Relaxed structures from a DFT study of these cases:
- the reaction pyrrole → NC4H4* + H* (by N-H scission, opening one of the surface's Si-O bonds) on methylated amorphous SiO2 (a model of SiOCH), with 2.8 Si-CH3 and 1.4 OH per nm²
- the reaction OH* + pyrrole → NC4H4* + H2O on methylated amorphous SiO2 (a model of SiOCH), with 2.8 Si-CH3 and 1.4 OH per nm²
- pyrrole adsorbed on methylated amorphous SiO2 (a model of SiOCH), with 2.8 Si-CH3 and 1.4 OH per nm²

They can include metastable forms and reference structures, such as a clean host or a free molecule. Learned potentials proposed many of the starting structures, and made any amorphous part.

A slab (C8H25NO56Si29), relaxed in r2SCAN+rVV10 with the first 34 atoms held:
119
Lattice="12.0481 0 0 -0.1842 12.0409 0 0 0 30" pbc="T T F"
H 6.495 8.504 6
H 1.397 2.37 6.221
H 5.891 4.253 6.189
H 11.44 11.547 6.236
O 0.269 11.59 6.618
O 0.771 2.226 6.933
O 8.161 3.645 7.092
H 10.634 4.226 7.212
Si 6.606 3.958 7.436
Si 6.571 8.685 7.449
Si 0.771 0.764 7.654
O 7.192 10.182 7.744
H 2.94 4.14 7.884
Si 9.444 3.98 8.027
O 5.941 2.668 8.148
O 7.549 7.546 8.092
O 5.076 8.57 8.086
O 2.237 0.405 8.21
O 6.488 5.182 8.481
O 9.145 0.083 8.704
O 11.695 0.874 8.784
O 9.067 5.368 8.81
O 3.884 10.753 8.875
O 9.703 2.679 8.951
Si 7.654 6.183 8.968
Si 7.948 10.878 9
Si 3.326 0.06 9.346
Si 10.2 1.178 9.301
Si 4.285 9.267 9.312
O 8.806 9.659 9.647
O 2.968 8.441 9.835
O 6.863 11.426 10.101
O 5.329 9.28 10.562
O 2.308 11.819 10.685
Si 3.009 4.298 9.332
O 3.008 5.893 9.467
O 4.474 1.163 9.663
Si 5.364 2.517 9.668
O 4.377 3.744 9.99
O 1.796 3.604 10.158
O 7.306 6.469 10.515
Si 2.85 7.023 10.58
O 6.537 2.64 10.802
O 10.323 1.086 10.905
Si 9.208 9.484 11.213
O 1.41 6.792 11.293
O 10.684 10.035 11.482
O 11.731 3.245 11.563
O 4.139 7.029 11.579
Si 1.302 3.314 11.677
O 9.021 7.971 11.722
Si 7.098 11.468 11.711
Si 10.467 2.319 11.944
O 9.043 3.152 11.883
Si 4.97 8.399 11.916
O 7.924 0.853 12.05
Si 7.575 2.418 12.032
Si 7.675 7.095 11.951
Si 2.011 0.297 12.134
O 8.185 10.359 12.097
O 1.986 1.932 12.218
O 0.319 11.845 12.338
O 6.411 7.971 12.518
O 1.685 4.576 12.654
O 5.869 11.257 12.74
Si 1.153 6.124 12.757
Si 11.439 10.614 12.789
O 3.975 9.243 12.865
O 7.99 5.96 13.03
O 11.689 6.133 13.349
O 0.291 9.365 13.276
O 2.747 11.614 13.257
O 10.75 1.802 13.435
O 7.044 2.756 13.528
H 9.224 3.894 13.742
O 1.924 7.17 13.749
O 10.416 11.24 13.896
Si 3.35 10.271 13.953
Si 1.13 8.482 14.348
Si 5.971 11.236 14.4
Si 10.288 0.689 14.523
O 9.145 4.272 14.628
Si 8.486 5.769 14.573
H 8.281 10.36 14.697
O 8.716 0.963 14.781
H 7.041 9.115 14.767
O 6.17 0.733 14.913
Si 7.354 1.857 14.893
Si 11.284 6.494 14.927
O 9.692 6.812 14.942
O 2.268 9.494 14.884
O 4.537 10.701 14.942
C 7.282 10.138 15.06
H 6.214 5.468 15.434
O 0.041 7.868 15.372
H 2.917 3.221 15.523
H 4.22 1.076 15.571
C 7.091 6.045 15.732
H 6.817 7.102 15.725
H 11.407 4.183 15.756
O 11.003 0.889 15.943
H 11.963 0.907 16.075
N 3.375 1.222 16.105
C 2.639 2.373 16.126
H 0.862 5.081 16.052
C 11.819 5.147 16.054
H 7.281 10.191 16.152
C 7.224 2.748 16.487
H 6.324 3.362 16.536
H 8.093 3.366 16.694
H 7.351 5.78 16.757
C 2.815 0.291 16.931
C 1.586 2.18 16.996
H 3.071 11.357 17.043
H 11.508 5.357 17.08
H 0.83 2.904 17.246
H 7.143 1.987 17.268
C 1.696 0.857 17.504
H 1.044 0.382 18.219

A slab (C8H25NO56Si29), relaxed in r2SCAN+rVV10 with the first 34 atoms held:
119
Lattice="12.0481 0 0 -0.1842 12.0409 0 0 0 30" pbc="T T F"
H 6.495 8.504 6
H 1.397 2.37 6.221
H 5.891 4.253 6.189
H 11.44 11.547 6.236
O 0.269 11.59 6.618
O 0.771 2.226 6.933
O 8.161 3.645 7.092
H 10.634 4.226 7.212
Si 6.606 3.958 7.436
Si 6.571 8.685 7.449
Si 0.771 0.764 7.654
O 7.192 10.182 7.744
H 2.94 4.14 7.884
Si 9.444 3.98 8.027
O 5.941 2.668 8.148
O 7.549 7.546 8.092
O 5.076 8.57 8.086
O 2.237 0.405 8.21
O 6.488 5.182 8.481
O 9.145 0.083 8.704
O 11.695 0.874 8.784
O 9.067 5.368 8.81
O 3.884 10.753 8.875
O 9.703 2.679 8.951
Si 7.654 6.183 8.968
Si 7.948 10.878 9
Si 3.326 0.06 9.346
Si 10.2 1.178 9.301
Si 4.285 9.267 9.312
O 8.806 9.659 9.647
O 2.968 8.441 9.835
O 6.863 11.426 10.101
O 5.329 9.28 10.562
O 2.308 11.819 10.685
Si 3.011 4.299 9.332
O 3.011 5.894 9.466
O 4.474 1.163 9.663
Si 5.365 2.516 9.668
O 4.379 3.744 9.991
O 1.797 3.608 10.16
O 7.305 6.47 10.514
Si 2.85 7.023 10.58
O 6.537 2.637 10.804
O 10.321 1.085 10.905
Si 9.208 9.484 11.213
O 1.411 6.79 11.292
O 10.683 10.038 11.482
O 11.731 3.244 11.559
O 4.139 7.029 11.58
Si 1.301 3.316 11.677
O 9.021 7.971 11.721
Si 7.097 11.466 11.711
Si 10.467 2.32 11.943
O 9.042 3.15 11.883
Si 7.675 7.094 11.95
Si 4.97 8.399 11.916
Si 7.574 2.417 12.034
Si 2.011 0.298 12.134
O 7.922 0.851 12.055
O 8.184 10.357 12.097
O 1.987 1.934 12.218
O 0.318 11.849 12.337
O 6.411 7.97 12.517
O 1.679 4.576 12.658
O 5.867 11.252 12.737
Si 1.149 6.126 12.757
Si 11.438 10.618 12.788
O 3.974 9.242 12.867
O 7.992 5.957 13.026
O 11.683 6.139 13.345
O 0.293 9.37 13.273
O 2.747 11.615 13.256
O 10.753 1.806 13.434
O 7.047 2.757 13.531
H 9.221 3.89 13.747
O 1.919 7.171 13.751
O 10.416 11.244 13.896
Si 3.349 10.271 13.953
Si 1.127 8.486 14.347
Si 5.972 11.23 14.397
Si 10.293 0.694 14.525
O 9.148 4.275 14.631
Si 8.483 5.769 14.57
H 7.066 9.113 14.722
H 8.286 10.378 14.725
O 8.723 0.97 14.791
O 6.177 0.727 14.908
Si 7.356 1.856 14.895
Si 11.278 6.501 14.923
O 9.685 6.816 14.941
O 2.266 9.496 14.885
O 4.536 10.702 14.942
C 7.282 10.129 15.055
H 2.83 3.166 15.328
H 6.216 5.439 15.424
O 0.034 7.875 15.368
H 4.196 1.066 15.498
H 11.414 4.191 15.745
C 7.077 6.041 15.717
H 6.779 7.091 15.682
O 11.017 0.889 15.941
N 3.366 1.232 16.048
C 2.602 2.363 16.012
H 0.861 5.1 16.049
C 11.818 5.156 16.049
H 11.976 0.939 16.064
H 7.251 10.147 16.147
C 7.211 2.745 16.488
H 6.291 3.328 16.539
H 8.059 3.392 16.691
H 7.332 5.804 16.751
C 1.593 2.216 16.94
C 2.869 0.359 16.973
H 11.503 5.36 17.074
H 3.153 11.445 17.138
H 0.832 2.942 17.169
H 7.158 1.984 17.27
C 1.761 0.942 17.547
H 1.149 0.511 18.323

A slab (C8H25NO56Si29), relaxed in r2SCAN+rVV10 with the first 34 atoms held:
119
Lattice="12.0481 0 0 -0.1842 12.0409 0 0 0 30" pbc="T T F"
H 6.495 8.504 6
H 1.397 2.37 6.221
H 5.891 4.253 6.189
H 11.44 11.547 6.236
O 0.269 11.59 6.618
O 0.771 2.226 6.933
O 8.161 3.645 7.092
H 10.634 4.226 7.212
Si 6.606 3.958 7.436
Si 6.571 8.685 7.449
Si 0.771 0.764 7.654
O 7.192 10.182 7.744
H 2.94 4.14 7.884
Si 9.444 3.98 8.027
O 5.941 2.668 8.148
O 7.549 7.546 8.092
O 5.076 8.57 8.086
O 2.237 0.405 8.21
O 6.488 5.182 8.481
O 9.145 0.083 8.704
O 11.695 0.874 8.784
O 9.067 5.368 8.81
O 3.884 10.753 8.875
O 9.703 2.679 8.951
Si 7.654 6.183 8.968
Si 7.948 10.878 9
Si 3.326 0.06 9.346
Si 10.2 1.178 9.301
Si 4.285 9.267 9.312
O 8.806 9.659 9.647
O 2.968 8.441 9.835
O 6.863 11.426 10.101
O 5.329 9.28 10.562
O 2.308 11.819 10.685
Si 3.015 4.297 9.33
O 3.016 5.891 9.474
O 4.473 1.163 9.663
Si 5.365 2.514 9.668
O 4.381 3.742 9.995
O 1.799 3.589 10.135
O 7.309 6.458 10.52
Si 2.847 7.025 10.582
O 6.532 2.62 10.809
O 10.325 1.088 10.904
Si 9.203 9.479 11.213
O 1.403 6.799 11.285
O 11.724 3.264 11.528
O 10.678 10.032 11.485
O 4.131 7.035 11.589
Si 1.295 3.319 11.654
O 9.018 7.966 11.719
Si 7.096 11.467 11.713
Si 10.464 2.341 11.92
O 9.037 3.162 11.858
Si 4.967 8.405 11.92
Si 7.582 2.412 12.032
Si 7.672 7.091 11.957
Si 2.002 0.297 12.131
O 7.94 0.846 12.065
O 8.174 10.348 12.096
O 1.966 1.931 12.202
O 0.317 11.828 12.345
O 6.406 7.968 12.516
O 1.689 4.58 12.616
O 5.863 11.27 12.739
Si 1.167 6.126 12.753
Si 11.423 10.609 12.796
O 3.977 9.261 12.865
O 7.987 5.974 13.056
O 0.252 9.358 13.312
O 2.755 11.643 13.26
O 10.754 1.836 13.412
O 11.713 6.119 13.366
O 7.06 2.762 13.525
H 9.208 3.915 13.748
H 4.495 4.616 13.655
O 1.94 7.192 13.723
O 10.379 11.255 13.875
Si 3.357 10.293 13.955
H 4.27 2.152 14.089
Si 1.138 8.484 14.353
Si 5.975 11.245 14.405
Si 10.319 0.711 14.495
C 4.113 4.205 14.575
O 9.141 4.282 14.639
Si 8.502 5.793 14.596
N 3.986 2.856 14.749
H 7.075 9.116 14.691
H 8.286 10.389 14.726
O 6.236 0.731 14.909
O 8.786 1.064 14.862
Si 7.369 1.893 14.914
Si 11.317 6.476 14.944
O 9.731 6.818 14.941
O 2.265 9.515 14.874
O 4.535 10.728 14.946
C 7.28 10.128 15.044
O 0.088 7.837 15.398
H 6.273 5.499 15.593
C 3.669 4.815 15.728
H 6.865 7.156 15.739
O 11.279 0.773 15.795
H 11.301 4.189 15.8
C 7.155 6.105 15.796
H 3.634 5.88 15.9
C 3.474 2.584 15.987
H 0.848 4.941 15.995
C 11.818 5.11 16.066
H 7.243 10.125 16.136
H 3.327 1.568 16.313
H 11.325 1.593 16.289
C 7.16 2.807 16.486
H 6.223 3.368 16.488
C 3.268 3.788 16.624
H 7.985 3.478 16.707
H 7.479 5.912 16.82
H 11.587 5.358 17.104
H 7.092 2.059 17.28
H 2.882 3.915 17.622

A slab (C8H25NO56Si29), relaxed in r2SCAN+rVV10 with the first 34 atoms held:
119
Lattice="12.0481 0 0 -0.1842 12.0409 0 0 0 30" pbc="T T F"
H 6.495 8.504 6
H 1.397 2.37 6.221
H 5.891 4.253 6.189
H 11.44 11.547 6.236
O 0.269 11.59 6.618
O 0.771 2.226 6.933
O 8.161 3.645 7.092
H 10.634 4.226 7.212
Si 6.606 3.958 7.436
Si 6.571 8.685 7.449
Si 0.771 0.764 7.654
O 7.192 10.182 7.744
H 2.94 4.14 7.884
Si 9.444 3.98 8.027
O 5.941 2.668 8.148
O 7.549 7.546 8.092
O 5.076 8.57 8.086
O 2.237 0.405 8.21
O 6.488 5.182 8.481
O 9.145 0.083 8.704
O 11.695 0.874 8.784
O 9.067 5.368 8.81
O 3.884 10.753 8.875
O 9.703 2.679 8.951
Si 7.654 6.183 8.968
Si 7.948 10.878 9
Si 3.326 0.06 9.346
Si 10.2 1.178 9.301
Si 4.285 9.267 9.312
O 8.806 9.659 9.647
O 2.968 8.441 9.835
O 6.863 11.426 10.101
O 5.329 9.28 10.562
O 2.308 11.819 10.685
Si 3.012 4.296 9.33
O 3.007 5.889 9.478
O 4.473 1.163 9.662
Si 5.365 2.514 9.668
O 4.381 3.743 9.994
O 1.797 3.584 10.136
O 7.308 6.461 10.518
Si 2.844 7.026 10.583
O 6.532 2.623 10.81
O 10.323 1.087 10.904
Si 9.205 9.478 11.212
O 1.4 6.806 11.288
O 11.724 3.26 11.535
O 10.682 10.027 11.481
O 4.13 7.035 11.588
Si 1.295 3.317 11.656
O 9.019 7.966 11.719
Si 7.098 11.466 11.713
Si 10.463 2.337 11.923
O 9.036 3.159 11.861
Si 4.968 8.403 11.919
Si 7.578 2.412 12.034
Si 7.674 7.09 11.956
Si 2.003 0.297 12.132
O 7.935 0.846 12.066
O 8.179 10.35 12.095
O 1.968 1.932 12.209
O 0.316 11.83 12.341
O 6.408 7.967 12.516
O 1.688 4.584 12.613
O 5.867 11.261 12.74
Si 1.16 6.127 12.752
Si 11.428 10.607 12.791
O 3.981 9.257 12.869
O 7.994 5.967 13.046
O 0.26 9.358 13.306
O 2.748 11.635 13.262
O 10.75 1.828 13.415
O 11.706 6.119 13.365
O 7.064 2.761 13.531
H 4.266 3.855 13.711
H 9.209 3.904 13.742
O 1.934 7.184 13.732
O 10.382 11.246 13.872
Si 3.354 10.286 13.956
Si 1.134 8.481 14.355
Si 5.975 11.238 14.403
Si 10.317 0.699 14.494
O 9.146 4.275 14.632
Si 8.497 5.781 14.589
C 3.964 3.765 14.741
H 7.06 9.106 14.717
H 8.281 10.369 14.718
O 6.232 0.725 14.91
O 8.781 1.042 14.859
H 4.093 1.665 14.914
Si 7.372 1.885 14.913
Si 11.308 6.474 14.945
O 9.719 6.809 14.949
O 2.266 9.506 14.878
O 4.529 10.735 14.946
C 7.277 10.121 15.05
N 3.835 2.542 15.336
O 0.076 7.839 15.395
H 6.249 5.47 15.527
H 3.622 5.787 15.506
C 3.639 4.722 15.677
H 6.834 7.125 15.724
O 11.273 0.759 15.797
H 11.31 4.186 15.794
C 7.125 6.073 15.766
H 0.849 4.951 16.007
C 11.817 5.111 16.066
H 7.251 10.137 16.143
H 11.314 1.577 16.296
C 7.181 2.791 16.491
H 6.26 3.376 16.503
C 3.451 2.693 16.639
H 8.023 3.439 16.714
H 7.422 5.859 16.794
C 3.316 4.042 16.881
H 11.574 5.356 17.102
H 3.313 1.836 17.278
H 7.098 2.038 17.279
H 3.017 4.488 17.816

A slab (C8H25NO56Si29), relaxed in r2SCAN+rVV10 with the first 34 atoms held:
119
Lattice="12.0481 0 0 -0.1842 12.0409 0 0 0 30" pbc="T T F"
H 6.495 8.504 6
H 1.397 2.37 6.221
H 5.891 4.253 6.189
H 11.44 11.547 6.236
O 0.269 11.59 6.618
O 0.771 2.226 6.933
O 8.161 3.645 7.092
H 10.634 4.226 7.212
Si 6.606 3.958 7.436
Si 6.571 8.685 7.449
Si 0.771 0.764 7.654
O 7.192 10.182 7.744
H 2.94 4.14 7.884
Si 9.444 3.98 8.027
O 5.941 2.668 8.148
O 7.549 7.546 8.092
O 5.076 8.57 8.086
O 2.237 0.405 8.21
O 6.488 5.182 8.481
O 9.145 0.083 8.704
O 11.695 0.874 8.784
O 9.067 5.368 8.81
O 3.884 10.753 8.875
O 9.703 2.679 8.951
Si 7.654 6.183 8.968
Si 7.948 10.878 9
Si 3.326 0.06 9.346
Si 10.2 1.178 9.301
Si 4.285 9.267 9.312
O 8.806 9.659 9.647
O 2.968 8.441 9.835
O 6.863 11.426 10.101
O 5.329 9.28 10.562
O 2.308 11.819 10.685
Si 3.01 4.3 9.332
O 2.997 5.894 9.478
O 4.473 1.164 9.663
Si 5.366 2.517 9.671
O 4.38 3.747 9.989
O 1.794 3.601 10.148
O 7.299 6.469 10.511
Si 2.841 7.027 10.588
O 6.532 2.63 10.818
O 10.325 1.089 10.904
Si 9.206 9.479 11.212
O 1.402 6.808 11.31
O 11.726 3.261 11.549
O 10.681 10.032 11.48
O 4.132 7.033 11.585
Si 1.298 3.32 11.667
O 9.019 7.965 11.718
Si 7.098 11.464 11.711
Si 10.469 2.329 11.937
O 9.04 3.151 11.884
Si 7.671 7.091 11.947
Si 4.97 8.399 11.916
Si 7.577 2.409 12.044
Si 2.008 0.302 12.13
O 7.933 0.845 12.056
O 8.179 10.348 12.097
O 1.977 1.935 12.201
O 0.317 11.846 12.332
O 6.41 7.969 12.516
O 1.688 4.584 12.639
O 5.868 11.26 12.742
Si 1.153 6.128 12.772
Si 11.439 10.615 12.783
O 3.982 9.246 12.873
O 7.978 5.949 13.02
O 0.297 9.367 13.266
O 2.746 11.617 13.252
O 10.77 1.815 13.425
O 11.7 6.114 13.393
O 7.063 2.735 13.549
H 9.244 3.907 13.756
O 1.924 7.177 13.763
Si 3.35 10.278 13.95
O 10.417 11.244 13.888
Si 1.128 8.494 14.35
Si 5.984 11.221 14.401
Si 10.332 0.701 14.52
H 4.068 2.249 14.516
O 9.168 4.301 14.635
Si 8.48 5.783 14.563
H 7.067 9.081 14.694
H 8.284 10.35 14.72
O 8.77 0.976 14.819
O 6.23 0.698 14.945
Si 7.387 1.842 14.918
Si 11.258 6.523 14.95
O 9.668 6.858 14.906
O 2.264 9.51 14.886
O 4.533 10.716 14.947
C 7.278 10.093 15.041
H 2.013 3.884 15.164
C 3.345 2.165 15.311
H 6.227 5.419 15.443
O 0.029 7.895 15.373
C 2.287 2.969 15.661
C 7.08 6.04 15.722
H 6.762 7.083 15.685
H 11.456 4.227 15.817
O 11.122 0.882 15.905
H 0.01 1.128 15.956
H 4.011 0.332 16.094
H 7.245 10.097 16.134
N 3.363 1.1 16.165
C 11.7 5.226 16.174
H 0.715 5.274 16.415
C 7.239 2.747 16.502
H 6.3 3.3 16.555
H 8.07 3.42 16.689
C 1.644 2.361 16.774
H 7.351 5.813 16.753
C 2.332 1.197 17.055
H 11.149 5.399 17.102
H 7.218 1.992 17.293
H 0.805 2.745 17.332
H 2.18 0.451 17.817

A slab (C8H23NO55Si29), relaxed in r2SCAN+rVV10 with the first 34 atoms held:
116
Lattice="12.0481 0 0 -0.1842 12.0409 0 0 0 30" pbc="T T F"
H 6.495 8.504 6
H 1.397 2.37 6.221
H 5.891 4.253 6.189
H 11.44 11.547 6.235
O 0.269 11.591 6.618
O 0.771 2.226 6.933
O 8.161 3.645 7.092
H 10.633 4.226 7.212
Si 6.606 3.958 7.436
Si 6.571 8.685 7.449
Si 0.771 0.764 7.654
O 7.192 10.182 7.744
H 2.94 4.14 7.884
Si 9.444 3.98 8.027
O 5.941 2.668 8.148
O 7.549 7.546 8.092
O 5.076 8.57 8.086
O 2.237 0.405 8.21
O 6.488 5.182 8.481
O 9.145 0.083 8.704
O 11.695 0.874 8.784
O 9.067 5.368 8.81
O 3.884 10.753 8.875
O 9.703 2.679 8.951
Si 7.654 6.183 8.968
Si 7.948 10.878 9.001
Si 3.326 0.06 9.346
Si 10.2 1.178 9.301
Si 4.285 9.267 9.312
O 8.806 9.659 9.647
O 2.968 8.441 9.835
O 6.863 11.426 10.101
O 5.329 9.28 10.562
O 2.308 11.819 10.685
Si 3.013 4.299 9.331
O 3.011 5.893 9.467
O 4.472 1.163 9.661
Si 5.365 2.514 9.668
O 4.382 3.745 9.99
O 1.8 3.6 10.152
O 7.309 6.462 10.517
Si 2.849 7.024 10.58
O 6.536 2.622 10.805
O 10.322 1.087 10.904
Si 9.203 9.481 11.212
O 1.408 6.794 11.29
O 11.728 3.257 11.549
O 10.682 10.03 11.474
O 4.138 7.03 11.58
Si 1.301 3.318 11.67
O 9.02 7.969 11.721
Si 7.092 11.467 11.714
Si 10.463 2.335 11.925
O 9.037 3.157 11.865
Si 4.97 8.4 11.918
Si 7.576 2.414 12.034
Si 7.676 7.089 11.954
Si 2.009 0.297 12.133
O 7.931 0.847 12.075
O 8.181 10.355 12.096
O 1.972 1.931 12.213
O 0.315 11.84 12.335
O 6.41 7.964 12.517
O 1.686 4.579 12.644
O 5.861 11.259 12.739
Si 1.155 6.126 12.755
Si 11.435 10.609 12.777
O 3.975 9.246 12.866
O 8.005 5.961 13.037
O 0.272 9.365 13.293
O 2.736 11.613 13.26
O 10.742 1.816 13.417
O 11.694 6.132 13.354
O 7.063 2.769 13.532
O 1.927 7.178 13.741
H 9.216 3.886 13.768
O 10.4 11.249 13.875
Si 3.355 10.276 13.956
Si 1.13 8.481 14.353
Si 5.962 11.246 14.405
Si 10.286 0.695 14.49
Si 8.495 5.774 14.583
O 9.142 4.271 14.65
H 7.076 9.125 14.702
H 8.282 10.4 14.729
O 6.216 0.731 14.912
O 8.765 1.048 14.873
Si 7.349 1.885 14.909
Si 11.302 6.478 14.939
O 2.262 9.503 14.881
O 4.532 10.709 14.947
O 9.71 6.801 14.958
C 7.277 10.139 15.049
H 0.767 11.811 15.329
H 6.223 5.473 15.443
O 0.054 7.856 15.383
H 11.472 4.152 15.728
C 7.09 6.069 15.727
H 6.803 7.122 15.68
N 11.227 0.831 15.928
C 0.482 0.382 16.082
H 0.893 5.078 16.072
C 11.849 5.121 16.05
H 7.242 10.143 16.141
C 7.154 2.789 16.492
H 6.204 3.323 16.52
H 7.96 3.485 16.703
H 7.345 5.845 16.764
C 10.906 1.576 17.052
H 9.931 2.026 17.144
H 11.511 5.294 17.075
C 0.966 0.829 17.281
H 7.123 2.032 17.28
H 1.949 0.626 17.676
C 11.981 1.586 17.898
H -0.026 2.074 18.859

A slab (C8H25NO56Si29), relaxed in r2SCAN+rVV10 with the first 34 atoms held:
119
Lattice="12.0481 0 0 -0.1842 12.0409 0 0 0 30" pbc="T T F"
H 6.495 8.504 6
H 1.397 2.37 6.221
H 5.891 4.253 6.189
H 11.44 11.547 6.236
O 0.269 11.59 6.618
O 0.771 2.226 6.933
O 8.161 3.645 7.092
H 10.634 4.226 7.212
Si 6.606 3.958 7.436
Si 6.571 8.685 7.449
Si 0.771 0.764 7.654
O 7.192 10.182 7.744
H 2.94 4.14 7.884
Si 9.444 3.98 8.027
O 5.941 2.668 8.148
O 7.549 7.546 8.092
O 5.076 8.57 8.086
O 2.237 0.405 8.21
O 6.488 5.182 8.481
O 9.145 0.083 8.704
O 11.695 0.874 8.784
O 9.067 5.368 8.81
O 3.884 10.753 8.875
O 9.703 2.679 8.951
Si 7.654 6.183 8.968
Si 7.948 10.878 9
Si 3.326 0.06 9.346
Si 10.2 1.178 9.301
Si 4.285 9.267 9.312
O 8.806 9.659 9.647
O 2.968 8.441 9.835
O 6.863 11.426 10.101
O 5.329 9.28 10.562
O 2.308 11.819 10.685
Si 3.009 4.299 9.332
O 3.01 5.894 9.466
O 4.474 1.163 9.663
Si 5.365 2.517 9.668
O 4.377 3.744 9.99
O 1.796 3.606 10.159
O 7.306 6.47 10.514
Si 2.851 7.023 10.58
O 6.537 2.641 10.803
O 10.322 1.085 10.905
Si 9.21 9.484 11.212
O 1.411 6.791 11.293
O 10.687 10.035 11.479
O 11.731 3.244 11.562
O 4.14 7.029 11.58
Si 1.302 3.315 11.677
O 9.021 7.972 11.721
Si 7.098 11.467 11.711
Si 10.468 2.318 11.944
O 9.044 3.151 11.883
Si 4.97 8.399 11.916
Si 7.575 2.418 12.032
Si 7.675 7.095 11.951
Si 2.012 0.297 12.134
O 7.922 0.853 12.05
O 8.188 10.36 12.096
O 1.988 1.932 12.217
O 0.319 11.846 12.338
O 6.412 7.972 12.518
O 1.684 4.576 12.656
O 5.87 11.252 12.739
Si 1.152 6.124 12.757
Si 11.44 10.614 12.786
O 3.974 9.242 12.866
O 7.992 5.959 13.028
O 11.687 6.137 13.346
O 0.293 9.366 13.274
O 2.749 11.614 13.256
O 10.752 1.802 13.435
O 7.047 2.758 13.529
H 9.226 3.893 13.74
O 1.924 7.17 13.75
O 10.414 11.238 13.891
Si 3.35 10.271 13.954
Si 1.129 8.484 14.348
Si 5.971 11.235 14.399
Si 10.289 0.687 14.522
O 9.151 4.273 14.625
Si 8.486 5.767 14.57
H 8.281 10.355 14.692
O 8.717 0.962 14.78
H 7.038 9.114 14.786
O 6.17 0.734 14.907
Si 7.356 1.856 14.892
Si 11.282 6.496 14.924
O 9.69 6.813 14.94
O 2.266 9.495 14.885
O 4.538 10.7 14.943
C 7.283 10.141 15.064
H 2.763 3.177 15.347
H 6.219 5.443 15.43
O 0.038 7.87 15.37
H 4.203 1.121 15.499
H 11.439 4.179 15.719
C 7.085 6.036 15.725
H 6.794 7.088 15.703
O 11.007 0.879 15.941
C 2.562 2.358 16.02
C 11.817 5.146 16.048
H 11.966 0.944 16.063
N 3.368 1.256 16.05
H 0.861 5.108 16.081
H 7.289 10.208 16.154
C 7.226 2.742 16.489
H 6.31 3.331 16.552
H 8.08 3.383 16.687
H 7.344 5.788 16.755
C 1.556 2.166 16.945
C 2.899 0.357 16.964
H 11.467 5.329 17.067
H 3.218 11.46 17.124
H 0.769 2.862 17.178
H 7.177 1.977 17.268
C 1.769 0.892 17.54
H 1.171 0.43 18.309
